Relaxed point defects in Bi2W2O9 (Pbcn)

Each is one defect in a periodic cell, named by the atoms that it adds and removes. Nearby atoms may have rearranged, and its site needn't be the most stable one. Unless it was free, the lattice is the bulk crystal's, which may come from another functional.

Nb in place of one W atom (Bi32NbO144W31, charge -1), relaxed in r2SCAN:
208
Lattice="0 0 10.9163 0 -10.873 5.4581 23.8366 0 0" pbc="T T T"
Bi 7.228 -1.476 0.745
W 1.832 -1.367 0.917
O 3.652 -1.023 1.203
O 23.821 -1.702 1.338
O 20.215 -0.973 1.49
W 22.016 -1.387 1.816
Bi 16.604 -1.468 1.984
O 5.964 -2.662 2.243
O 10.362 -2.483 2.315
O 9.822 -5.262 2.698
O 2.099 -2.553 2.713
O 21.721 -2.9 2.753
O 14.026 -0.176 2.756
O 22.269 -5.671 3.14
O 13.486 -2.955 3.141
O 22.269 -0.246 3.141
O 17.871 -5.49 3.209
O 17.883 -2.773 3.205
O 17.869 -0.058 3.208
Bi 4.668 -6.68 3.467
Bi 7.229 -3.962 3.474
Bi 4.657 -1.22 3.462
W 10.092 -6.773 3.639
W 10.093 -1.337 3.638
W 1.824 -4.06 3.663
O 8.304 -7.174 3.96
O 3.624 -4.46 3.961
O 8.307 -1.74 3.955
O 11.923 -6.471 4.096
O 23.825 -3.739 4.106
O 11.923 -1.035 4.097
O 15.538 -7.178 4.213
O 20.21 -4.459 4.212
O 15.539 -1.739 4.214
W 13.747 -6.77 4.543
W 22.007 -4.046 4.542
W 13.748 -1.333 4.544
Bi 16.61 -9.397 4.719
Bi 19.163 -6.672 4.723
Bi 16.606 -3.955 4.714
Bi 19.167 -1.229 4.719
O 5.949 -8.219 4.98
O 5.968 -5.495 4.972
O 5.964 -2.781 4.981
O 5.988 -0.07 4.975
O 10.351 -8.381 5.052
O 1.574 -5.651 5.081
O 10.349 -2.945 5.053
O 1.551 -0.273 5.067
O 2.113 -8.316 5.414
O 9.814 -5.604 5.421
O 2.111 -2.912 5.45
O 9.811 -0.165 5.42
O 14.035 -10.707 5.493
O 21.718 -7.987 5.491
O 14.035 -5.271 5.493
O 21.71 -2.547 5.493
O 17.872 -10.816 5.939
O 22.261 -10.644 5.864
O 17.884 -8.088 5.934
O 13.494 -7.928 5.863
O 17.872 -5.373 5.936
O 22.26 -5.203 5.86
O 17.882 -2.655 5.936
O 13.494 -2.491 5.863
Bi 4.675 -9.642 6.198
Bi 7.225 -6.911 6.198
Bi 4.67 -4.198 6.19
Bi 7.23 -1.477 6.208
W 10.093 -9.539 6.37
W 1.843 -6.833 6.398
W 10.094 -4.104 6.371
W 1.821 -1.402 6.387
O 8.305 -9.133 6.698
O 3.648 -6.377 6.656
O 8.307 -3.705 6.703
O 3.621 -0.988 6.696
O 11.923 -9.839 6.818
O 23.828 -7.116 6.819
O 11.925 -4.404 6.818
O 23.826 -1.698 6.842
O 20.213 -6.399 6.939
O 15.54 -9.133 6.955
O 15.539 -3.695 6.955
O 20.201 -0.981 6.961
W 13.748 -9.537 7.274
W 22.009 -6.819 7.272
W 13.749 -4.101 7.275
W 22.001 -1.383 7.276
Bi 16.608 -6.909 7.443
Bi 19.164 -4.19 7.448
Bi 16.605 -1.471 7.445
Bi 19.182 -9.634 7.468
O 5.973 -10.821 7.697
O 1.589 -10.69 7.693
O 5.947 -8.101 7.699
O 5.964 -5.38 7.702
O 5.956 -2.665 7.713
O 10.36 -7.921 7.774
O 1.571 -5.176 7.783
O 10.362 -2.483 7.772
O 2.167 -7.884 8.124
O 9.82 -10.698 8.156
O 21.691 -8.322 8.21
O 14.028 -5.613 8.215
O 9.825 -5.262 8.158
O 21.713 -2.896 8.214
O 2.107 -2.526 8.194
O 14.026 -0.176 8.214
O 13.486 -8.392 8.599
O 22.265 -5.672 8.596
O 13.484 -2.955 8.599
O 22.262 -0.238 8.601
O 17.887 -8.21 8.667
O 17.875 -5.493 8.664
O 17.883 -2.775 8.665
O 17.874 -0.054 8.666
Bi 7.226 -9.399 8.93
Bi 4.647 -6.682 8.902
Bi 7.225 -3.975 8.935
Bi 4.677 -1.243 8.92
Nb 1.838 -9.489 9.068
W 10.092 -6.775 9.098
W 1.827 -4.047 9.122
W 10.092 -1.338 9.096
O 3.709 -9.935 9.43
O 8.302 -7.174 9.411
O 3.623 -4.46 9.423
O 8.307 -1.745 9.414
O 20.198 -9.912 9.649
O 23.765 -9.149 9.566
O 11.924 -6.473 9.554
O 23.822 -3.75 9.555
O 11.923 -1.033 9.554
O 15.539 -7.178 9.673
O 20.208 -4.466 9.668
O 15.538 -1.741 9.672
W 22.008 -9.481 10.012
W 13.748 -6.77 10.002
W 22.004 -4.053 9.999
W 13.747 -1.333 10.002
Bi 16.606 -9.394 10.172
Bi 19.163 -6.675 10.181
Bi 16.607 -3.961 10.172
Bi 19.164 -1.236 10.185
O 5.947 -8.21 10.43
O 5.95 -5.492 10.437
O 5.956 -2.776 10.432
O 5.967 -0.057 10.432
O 10.349 -8.38 10.51
O 1.566 -5.657 10.521
O 10.355 -2.945 10.508
O 1.585 -0.252 10.476
O 2.152 -8.304 10.928
O 9.814 -5.604 10.877
O 2.098 -2.905 10.902
O 21.702 -2.555 10.945
O 9.811 -0.166 10.877
O 14.034 -10.706 10.951
O 21.669 -7.99 10.97
O 14.035 -5.27 10.951
O 22.246 -10.652 11.328
O 13.493 -7.928 11.321
O 22.253 -5.212 11.319
O 13.493 -2.491 11.321
O 17.872 -10.81 11.395
O 17.884 -8.094 11.396
O 17.872 -5.376 11.396
O 17.885 -2.658 11.393
Bi 4.642 -9.648 11.597
Bi 7.211 -6.904 11.659
Bi 4.67 -4.182 11.659
W 10.091 -9.538 11.828
W 1.825 -6.809 11.847
W 10.096 -4.103 11.826
O 8.303 -9.132 12.152
O 3.611 -6.376 12.186
O 8.309 -3.698 12.151
O 11.922 -9.838 12.276
O 23.822 -7.125 12.272
O 11.925 -4.404 12.277
O 15.538 -9.131 12.412
O 20.206 -6.401 12.424
O 15.54 -3.696 12.411
W 13.747 -9.537 12.733
W 22.003 -6.819 12.733
W 13.749 -4.101 12.733
Bi 19.162 -9.629 12.906
Bi 16.603 -6.907 12.905
Bi 19.164 -4.191 12.91
O 5.966 -10.825 13.159
O 1.569 -10.627 13.225
O 5.954 -8.085 13.168
O 10.357 -7.921 13.233
O 5.959 -5.374 13.166
O 1.541 -5.206 13.261
O 9.818 -10.699 13.614
O 2.098 -7.97 13.631
O 21.724 -8.329 13.678
O 14.028 -5.613 13.672
O 13.484 -8.392 14.057
O 17.884 -8.212 14.122
Bi 7.219 -9.406 14.375
W 1.83 -9.491 14.558
O 3.624 -9.89 14.874
O 23.834 -9.196 15.016
O 20.214 -9.897 15.132
W 22.009 -9.488 15.461

Nb in place of one W atom (Bi32NbO144W31, charge +1), loosely relaxed in r2SCAN:
208
Lattice="0 0 10.9163 0 -10.873 5.4581 23.8366 0 0" pbc="T T T"
W 1.886 -1.414 0.912
O 3.72 -1.165 1.098
O 20.212 -1.03 1.441
O 0.077 -1.457 1.53
W 22.006 -1.345 1.814
Bi 16.57 -1.474 1.975
O 6.008 -2.719 2.248
O 10.352 -2.494 2.318
O 9.812 -5.274 2.707
O 21.791 -2.872 2.742
O 2.164 -2.569 2.705
O 14.02 -0.177 2.758
O 22.316 -5.655 3.129
O 13.481 -2.96 3.138
O 17.863 -5.476 3.195
O 17.869 -2.766 3.201
O 22.09 -0.181 3.158
O 17.838 -0.056 3.187
Bi 4.716 -1.374 3.447
Bi 4.71 -6.687 3.529
Bi 7.298 -4.018 3.479
W 10.09 -6.785 3.648
W 10.098 -1.348 3.641
W 1.84 -4.042 3.688
O 8.29 -7.176 3.98
O 3.629 -4.482 3.99
O 8.301 -1.755 3.969
O 11.909 -6.482 4.104
O 0.026 -3.722 4.113
O 11.918 -1.04 4.093
O 15.538 -7.172 4.222
O 20.236 -4.448 4.189
O 15.533 -1.744 4.208
W 13.742 -6.774 4.546
W 22.017 -4.034 4.536
W 13.744 -1.338 4.544
Bi 19.154 -6.662 4.704
Bi 16.581 -3.969 4.699
Bi 19.098 -1.253 4.702
O 5.979 -8.229 5
O 5.995 -5.506 5.004
O 5.977 -2.806 4.97
O 5.862 -0.061 4.977
O 10.329 -8.393 5.062
O 1.565 -5.66 5.066
O 10.356 -2.959 5.05
O 1.725 -0.132 5.107
O 9.79 -5.606 5.43
O 2.15 -2.841 5.416
O 9.812 -0.184 5.427
O 14.032 -10.711 5.499
O 2.119 -8.331 5.47
O 21.703 -7.979 5.477
O 14.02 -5.273 5.493
O 21.723 -2.536 5.483
O 17.853 -10.817 5.913
O 22.242 -10.631 5.86
O 17.883 -8.103 5.931
O 13.488 -7.934 5.861
O 17.861 -5.37 5.922
O 22.274 -5.191 5.851
O 17.863 -2.661 5.924
O 13.487 -2.5 5.86
Bi 4.703 -9.682 6.222
Bi 7.256 -6.946 6.226
Bi 4.699 -4.207 6.218
Bi 7.251 -1.506 6.176
W 10.087 -9.553 6.382
W 1.827 -6.816 6.393
W 10.1 -4.108 6.373
W 1.858 -1.348 6.4
O 8.289 -9.157 6.715
O 3.632 -6.398 6.678
O 8.305 -3.663 6.7
O 0.01 -1.613 6.743
O 11.913 -9.844 6.819
O 23.808 -7.115 6.824
O 11.912 -4.414 6.824
O 3.638 -0.996 6.815
O 20.202 -6.363 6.892
O 15.533 -9.126 6.959
O 15.535 -3.707 6.952
O 20.211 -0.984 6.97
W 13.743 -9.538 7.277
W 21.979 -6.806 7.256
W 13.745 -4.101 7.276
W 22.009 -1.363 7.26
Bi 19.094 -9.615 7.394
Bi 16.578 -6.902 7.435
Bi 19.138 -4.173 7.429
Bi 16.571 -1.468 7.441
O 5.974 -10.872 7.719
O 5.919 -8.139 7.734
O 5.983 -5.387 7.715
O 1.579 -5.16 7.742
O 5.979 -2.664 7.719
O 10.339 -7.928 7.778
O 10.369 -2.489 7.779
O 1.978 -10.626 7.86
O 9.813 -10.711 8.163
O 21.598 -8.304 8.198
O 2.069 -7.769 8.236
O 14.012 -5.614 8.213
O 9.785 -5.274 8.16
O 21.778 -2.873 8.206
O 2.052 -2.505 8.186
O 14.026 -0.174 8.22
O 3.294 -10.231 8.464
O 13.47 -8.393 8.598
O 17.871 -8.197 8.648
O 22.22 -5.672 8.593
O 13.482 -2.953 8.597
O 22.292 -0.215 8.576
O 17.866 -5.486 8.654
O 17.861 -2.77 8.653
O 17.849 -0.054 8.658
Bi 4.678 -6.646 8.927
Bi 7.285 -3.963 8.925
Bi 7.203 -9.434 8.961
Bi 4.711 -1.293 8.99
W 10.081 -6.785 9.103
W 1.824 -4.041 9.084
W 10.104 -1.344 9.099
Nb 1.668 -9.204 9.33
O 23.674 -9.158 9.404
O 8.285 -7.202 9.432
O 3.628 -4.411 9.409
O 8.311 -1.757 9.424
O 11.904 -6.474 9.547
O 23.833 -3.819 9.52
O 11.92 -1.034 9.563
O 15.527 -7.174 9.66
O 20.209 -4.377 9.692
O 15.536 -1.743 9.675
O 20.059 -9.809 9.757
W 21.834 -9.463 9.992
W 13.734 -6.773 9.998
W 22.012 -4.04 10.003
W 13.746 -1.337 10.008
Bi 16.578 -9.389 10.172
Bi 19.122 -6.672 10.157
Bi 16.583 -3.955 10.165
Bi 19.141 -1.252 10.154
O 5.981 -5.506 10.447
O 6.003 -2.795 10.449
O 6.032 -0.075 10.437
O 10.343 -8.394 10.513
O 5.921 -8.241 10.473
O 1.618 -5.669 10.531
O 10.351 -2.962 10.512
O 1.625 -0.23 10.531
O 21.703 -7.946 10.939
O 9.797 -5.622 10.883
O 14.021 -5.276 10.95
O 1.99 -2.937 10.906
O 9.799 -0.179 10.886
O 14.028 -10.714 10.954
O 2.258 -8.308 10.973
O 21.858 -2.528 10.962
O 22.195 -10.602 11.297
O 13.483 -7.933 11.314
O 22.252 -5.209 11.317
O 13.491 -2.498 11.322
O 17.835 -10.822 11.394
O 17.869 -8.082 11.377
O 17.862 -5.37 11.389
O 17.867 -2.657 11.384
Bi 7.251 -6.937 11.645
Bi 4.738 -4.19 11.681
Bi 7.298 -1.493 11.662
W 10.09 -9.554 11.829
W 10.1 -4.121 11.828
Bi 4.76 -9.639 11.853
W 1.841 -6.728 11.925
O 8.295 -9.156 12.152
O 0.018 -7.12 12.238
O 3.631 -6.372 12.238
O 8.309 -3.718 12.168
O 11.917 -9.843 12.284
O 11.918 -4.419 12.281
O 15.533 -9.128 12.403
O 20.216 -6.405 12.446
O 15.538 -3.71 12.412
W 13.742 -9.539 12.734
W 22.004 -6.796 12.732
W 13.745 -4.109 12.735
Bi 19.138 -9.635 12.9
Bi 16.588 -6.899 12.897
Bi 19.141 -4.173 12.883
O 5.999 -10.829 13.212
O 1.551 -10.603 13.246
O 5.955 -8.149 13.192
O 10.336 -7.933 13.242
O 5.999 -5.414 13.192
O 1.548 -5.2 13.259
O 9.815 -10.707 13.621
O 21.762 -8.317 13.662
O 2.094 -7.946 13.669
O 14.017 -5.62 13.676
O 13.485 -8.39 14.056
O 17.868 -8.208 14.112
Bi 7.288 -9.411 14.444
W 1.838 -9.481 14.582
O 3.638 -9.891 14.838
O 20.219 -9.897 15.098
O 0.007 -9.194 15.051
W 22.006 -9.479 15.448
Bi 16.584 -9.389 15.609

Nb in place of one W atom (Bi32NbO144W31, charge +3), loosely relaxed in r2SCAN:
208
Lattice="0 0 10.9163 0 -10.873 5.4581 23.8366 0 0" pbc="T T T"
W 1.768 -1.467 0.797
O 0.086 -1.517 1.496
O 20.184 -0.994 1.527
O 3.194 -0.611 1.505
W 21.955 -1.331 1.817
Bi 16.564 -1.451 1.968
O 5.961 -2.666 2.222
O 10.361 -2.484 2.295
O 2.162 -2.741 2.544
O 9.798 -5.27 2.673
O 21.773 -2.854 2.749
O 14.037 -0.162 2.747
O 22.312 -5.629 3.112
O 13.477 -2.945 3.125
O 22.21 -0.176 3.133
O 17.863 -5.459 3.198
O 17.867 -2.741 3.197
O 17.831 -0.027 3.19
Bi 7.292 -3.955 3.437
Bi 4.747 -6.7 3.495
Bi 4.699 -1.243 3.538
W 10.117 -6.776 3.609
W 10.113 -1.337 3.616
W 1.824 -4.063 3.682
O 1.484 -0.448 3.815
O 8.311 -7.223 3.923
O 8.309 -1.744 3.945
O 3.597 -4.499 4.007
O 11.92 -6.456 4.076
O 0.023 -3.682 4.1
O 11.923 -1.024 4.078
O 15.544 -7.158 4.205
O 20.241 -4.439 4.198
O 15.536 -1.742 4.201
W 13.751 -6.759 4.532
W 22.018 -4.028 4.538
W 13.75 -1.327 4.536
Bi 16.58 -9.368 4.707
Bi 19.151 -6.653 4.703
Bi 16.579 -3.948 4.696
Bi 19.096 -1.225 4.678
O 6.001 -8.212 4.931
O 10.357 -8.387 5.03
O 6.021 -5.508 4.961
O 10.348 -2.953 5.032
O 5.989 -2.794 4.964
O 6.037 -0.105 4.963
O 1.526 -5.665 5.086
O 1.364 -0.211 5.157
O 2.087 -8.361 5.361
O 9.792 -5.612 5.393
O 2.115 -2.831 5.392
O 9.809 -0.172 5.405
O 14.048 -10.7 5.484
O 21.717 -7.987 5.502
O 14.034 -5.259 5.479
O 21.715 -2.536 5.497
O 22.242 -10.654 5.846
O 13.495 -7.92 5.845
O 22.305 -5.196 5.836
O 17.846 -10.8 5.919
O 17.883 -8.074 5.931
O 17.867 -5.354 5.925
O 17.867 -2.65 5.924
O 13.49 -2.485 5.851
Bi 4.713 -9.561 6.19
Bi 7.329 -6.927 6.154
Bi 4.75 -4.235 6.198
Bi 7.327 -1.532 6.168
W 10.122 -9.551 6.345
W 1.824 -6.882 6.342
W 10.112 -4.117 6.345
O 3.619 -6.423 6.639
O 3.568 -0.891 6.619
O 8.31 -9.146 6.678
O 8.306 -3.705 6.686
W 1.844 -1.617 6.681
O 11.931 -9.845 6.799
O 23.834 -7.153 6.834
O 11.916 -4.412 6.796
O 0.001 -1.717 6.823
O 15.547 -9.107 6.947
O 20.231 -6.349 6.916
O 15.539 -3.687 6.95
O 20.171 -0.99 6.977
W 13.758 -9.525 7.265
W 22.007 -6.786 7.271
W 13.748 -4.092 7.265
W 21.948 -1.355 7.259
Bi 19.111 -9.59 7.425
Bi 16.584 -6.877 7.434
Bi 19.131 -4.156 7.409
Bi 16.561 -1.459 7.43
O 5.911 -10.822 7.696
O 5.998 -8.12 7.653
O 6.028 -5.403 7.682
O 5.994 -2.676 7.696
O 10.366 -7.924 7.751
O 1.539 -5.296 7.819
O 10.352 -2.486 7.752
O 2.187 -8.045 8.046
O 9.818 -10.698 8.139
O 9.803 -5.275 8.133
O 21.65 -8.269 8.227
O 14.021 -5.606 8.2
O 21.754 -2.862 8.222
O 2.19 -2.638 8.161
O 14.039 -0.162 8.205
O 13.483 -8.38 8.584
O 22.285 -5.62 8.58
O 13.476 -2.948 8.584
O 22.248 -0.203 8.563
O 17.881 -8.172 8.657
O 17.87 -5.46 8.65
O 17.87 -2.74 8.657
O 17.838 -0.033 8.652
Bi 7.298 -9.425 8.855
Bi 4.756 -6.7 8.886
Bi 7.309 -3.965 8.901
Bi 4.772 -1.28 8.958
W 10.108 -6.782 9.073
W 10.104 -1.339 9.075
W 1.824 -4.276 9.21
Nb 1.826 -9.232 9.405
O 8.307 -7.217 9.397
O 3.642 -4.563 9.369
O 8.307 -1.743 9.41
O 23.741 -9.099 9.495
O 11.913 -6.462 9.538
O 11.923 -1.022 9.528
O 3.649 -9.973 9.608
O 0.057 -3.711 9.554
O 20.158 -9.864 9.672
O 15.54 -7.157 9.659
O 20.235 -4.387 9.709
O 15.531 -1.746 9.658
W 21.939 -9.459 10.004
W 13.746 -6.76 9.99
W 22.016 -4.022 10
W 13.742 -1.324 9.994
Bi 19.092 -1.233 10.122
Bi 16.572 -9.369 10.167
Bi 19.125 -6.655 10.153
Bi 16.569 -3.942 10.164
O 5.998 -8.252 10.405
O 6.013 -5.525 10.42
O 5.975 -2.769 10.41
O 1.473 -0.322 10.385
O 5.939 -0.08 10.447
O 10.356 -8.389 10.493
O 10.361 -2.955 10.48
O 1.55 -5.639 10.578
O 2.297 -2.928 10.818
O 14.046 -10.701 10.941
O 9.781 -5.607 10.855
O 14.028 -5.26 10.936
O 9.821 -0.175 10.861
O 2.205 -8.258 11.02
O 21.663 -7.975 10.977
O 21.827 -2.52 10.977
O 22.234 -10.646 11.299
O 13.494 -7.922 11.303
O 22.294 -5.201 11.295
O 13.479 -2.482 11.308
O 17.836 -10.798 11.384
O 17.88 -8.073 11.382
O 17.854 -5.355 11.386
O 17.86 -2.641 11.379
Bi 4.785 -9.682 11.612
Bi 7.311 -6.938 11.604
Bi 7.269 -1.48 11.648
Bi 4.771 -4.22 11.683
W 10.12 -9.549 11.809
W 10.101 -4.106 11.799
W 1.795 -6.735 12.031
O 8.305 -3.675 12.131
O 8.316 -9.129 12.158
O 23.811 -7.149 12.226
O 3.586 -6.323 12.238
O 11.929 -9.85 12.259
O 11.912 -4.411 12.259
O 15.545 -9.112 12.399
O 20.205 -6.358 12.425
O 15.531 -3.681 12.395
W 13.757 -9.525 12.723
W 21.974 -6.786 12.734
W 13.74 -4.09 12.721
Bi 19.113 -9.596 12.88
Bi 16.585 -6.878 12.898
Bi 19.127 -4.155 12.876
O 5.983 -10.83 13.142
O 5.956 -8.129 13.115
O 1.526 -10.672 13.169
O 10.383 -7.918 13.206
O 6.017 -5.404 13.167
O 1.458 -5.312 13.337
O 9.812 -10.697 13.6
O 2.083 -8 13.607
O 21.71 -8.283 13.691
O 14.026 -5.601 13.659
O 13.487 -8.378 14.041
O 17.876 -8.184 14.112
Bi 7.305 -9.391 14.334
W 1.795 -9.54 14.53
O 3.566 -9.944 14.857
O 23.819 -9.202 14.981
O 20.202 -9.875 15.12
W 21.981 -9.475 15.453

Nb in place of one W atom (Bi32NbO144W31, atomic moments summing to 0.9 μB), loosely relaxed in r2SCAN:
208
Lattice="0 0 10.9163 0 -10.873 5.4581 23.8366 0 0" pbc="T T T"
W 1.828 -1.383 0.93
O 0.002 -1.71 1.35
O 3.665 -1.026 1.255
O 20.219 -0.979 1.501
W 22.013 -1.389 1.82
Bi 16.599 -1.471 1.986
O 5.949 -2.635 2.241
O 10.352 -2.479 2.309
O 9.798 -5.256 2.699
O 2.133 -2.549 2.735
O 21.732 -2.901 2.758
O 14.017 -0.174 2.755
O 22.29 -5.672 3.139
O 13.474 -2.953 3.136
O 22.273 -0.246 3.142
O 17.871 -5.494 3.211
O 17.879 -2.776 3.209
O 17.867 -0.06 3.21
Bi 4.714 -1.172 3.419
Bi 4.67 -6.672 3.458
Bi 7.231 -3.961 3.454
W 10.088 -6.77 3.634
W 10.087 -1.335 3.634
W 1.828 -4.066 3.668
O 8.298 -7.179 3.96
O 3.626 -4.48 3.976
O 8.3 -1.751 3.955
O 11.911 -6.466 4.093
O 0.002 -3.739 4.106
O 11.912 -1.031 4.092
O 15.53 -7.178 4.212
O 20.223 -4.468 4.216
O 15.53 -1.742 4.214
W 13.741 -6.771 4.542
W 22.015 -4.054 4.547
W 13.739 -1.335 4.542
Bi 16.605 -9.4 4.72
Bi 19.159 -6.678 4.719
Bi 16.599 -3.959 4.716
Bi 19.161 -1.237 4.719
O 5.918 -2.752 4.941
O 10.348 -8.382 5.046
O 5.955 -8.207 4.97
O 5.979 -5.474 4.966
O 10.349 -2.945 5.046
O 5.992 -0.076 4.954
O 1.567 -5.661 5.079
O 1.548 -0.278 5.067
O 2.132 -8.32 5.415
O 9.796 -5.6 5.418
O 9.795 -0.167 5.418
O 14.028 -10.709 5.493
O 21.733 -7.994 5.497
O 14.027 -5.273 5.494
O 2.125 -2.917 5.457
O 21.718 -2.557 5.5
O 17.871 -10.818 5.939
O 22.269 -10.656 5.865
O 17.88 -8.09 5.936
O 13.485 -7.932 5.858
O 17.873 -5.375 5.938
O 22.278 -5.215 5.86
O 17.878 -2.658 5.939
O 13.484 -2.495 5.858
Bi 4.688 -9.617 6.173
Bi 7.241 -6.903 6.185
Bi 4.652 -4.214 6.185
Bi 7.234 -1.481 6.2
W 10.094 -9.536 6.366
W 1.839 -6.839 6.395
W 10.092 -4.101 6.365
W 1.822 -1.406 6.39
O 8.303 -9.114 6.699
O 3.648 -6.366 6.657
O 8.298 -3.687 6.691
O 3.622 -0.978 6.699
O 11.913 -9.843 6.814
O 0.007 -7.133 6.831
O 11.914 -4.405 6.815
O 23.832 -1.702 6.842
O 20.221 -6.4 6.941
O 15.534 -9.132 6.957
O 15.532 -3.694 6.956
O 20.208 -0.984 6.962
W 13.744 -9.536 7.274
W 22.009 -6.821 7.275
W 13.742 -4.1 7.274
W 22.003 -1.387 7.28
Bi 16.604 -6.908 7.443
Bi 19.159 -4.188 7.446
Bi 16.598 -1.472 7.445
Bi 19.173 -9.634 7.465
O 6.007 -10.801 7.677
O 1.588 -10.693 7.696
O 5.952 -8.095 7.689
O 5.963 -5.376 7.692
O 5.951 -2.667 7.686
O 10.358 -7.914 7.77
O 1.575 -5.182 7.784
O 10.354 -2.479 7.769
O 2.194 -7.905 8.125
O 9.802 -10.695 8.154
O 21.69 -8.322 8.215
O 14.019 -5.611 8.215
O 9.809 -5.256 8.153
O 21.723 -2.898 8.221
O 2.116 -2.529 8.197
O 14.015 -0.175 8.214
O 13.476 -8.389 8.594
O 22.273 -5.673 8.596
O 13.473 -2.952 8.595
O 22.268 -0.238 8.601
O 17.885 -8.209 8.67
O 17.875 -5.493 8.667
O 17.879 -2.775 8.668
O 17.873 -0.056 8.668
Bi 7.265 -9.363 8.912
Bi 4.652 -6.677 8.893
Bi 7.229 -3.976 8.917
Bi 4.672 -1.24 8.903
Nb 1.806 -9.495 9.073
W 10.092 -6.767 9.092
W 1.826 -4.051 9.118
W 10.092 -1.333 9.092
O 3.708 -10.016 9.406
O 8.294 -7.174 9.401
O 3.627 -4.464 9.427
O 8.296 -1.743 9.41
O 23.765 -9.142 9.556
O 11.914 -6.466 9.552
O -0.002 -3.752 9.562
O 11.91 -1.029 9.555
O 20.198 -9.914 9.654
O 15.533 -7.179 9.675
O 20.215 -4.466 9.674
O 15.531 -1.743 9.673
W 21.998 -9.486 10.015
W 13.743 -6.771 10.001
W 22.006 -4.057 10.004
W 13.742 -1.335 10.001
Bi 16.601 -9.397 10.174
Bi 19.157 -6.679 10.18
Bi 16.603 -3.963 10.174
Bi 19.157 -1.242 10.181
O 5.943 -8.218 10.418
O 5.952 -5.496 10.426
O 5.953 -2.776 10.423
O 5.972 -0.052 10.417
O 10.34 -8.381 10.502
O 1.577 -5.669 10.516
O 10.339 -2.944 10.507
O 1.616 -0.263 10.489
O 2.191 -8.315 10.915
O 9.795 -5.601 10.874
O 2.12 -2.911 10.915
O 9.789 -0.163 10.877
O 14.025 -10.709 10.951
O 21.674 -7.997 10.974
O 14.026 -5.272 10.951
O 21.715 -2.559 10.953
O 22.252 -10.657 11.325
O 13.484 -7.93 11.317
O 22.261 -5.219 11.319
O 13.482 -2.494 11.316
O 17.871 -10.813 11.398
O 17.882 -8.097 11.399
O 17.872 -5.379 11.399
O 17.882 -2.661 11.396
Bi 4.662 -9.646 11.62
Bi 7.216 -6.906 11.646
Bi 4.65 -4.194 11.625
Bi 7.253 -1.466 11.607
W 10.087 -9.537 11.821
W 1.832 -6.82 11.841
W 10.086 -4.102 11.825
O 8.296 -9.127 12.149
O 3.617 -6.373 12.187
O 8.292 -3.69 12.157
O 11.911 -9.838 12.271
O 0.001 -7.134 12.26
O 11.909 -4.406 12.274
O 15.531 -9.132 12.412
O 20.217 -6.407 12.436
O 15.53 -3.696 12.412
W 13.74 -9.537 12.731
W 22.011 -6.821 12.737
W 13.74 -4.101 12.731
Bi 19.157 -9.629 12.905
Bi 16.597 -6.91 12.906
Bi 19.16 -4.193 12.91
O 5.977 -10.828 13.143
O 1.572 -10.633 13.229
O 5.949 -8.087 13.156
O 10.349 -7.914 13.226
O 5.965 -5.363 13.157
O 1.551 -5.202 13.256
O 9.806 -10.696 13.611
O 2.109 -7.975 13.626
O 21.745 -8.331 13.684
O 14.016 -5.612 13.671
O 13.474 -8.39 14.053
O 17.881 -8.214 14.124
Bi 7.236 -9.394 14.36
W 1.836 -9.493 14.557
O 3.636 -9.895 14.866
O 0.014 -9.208 15.026
O 20.222 -9.896 15.138
W 22.015 -9.495 15.465
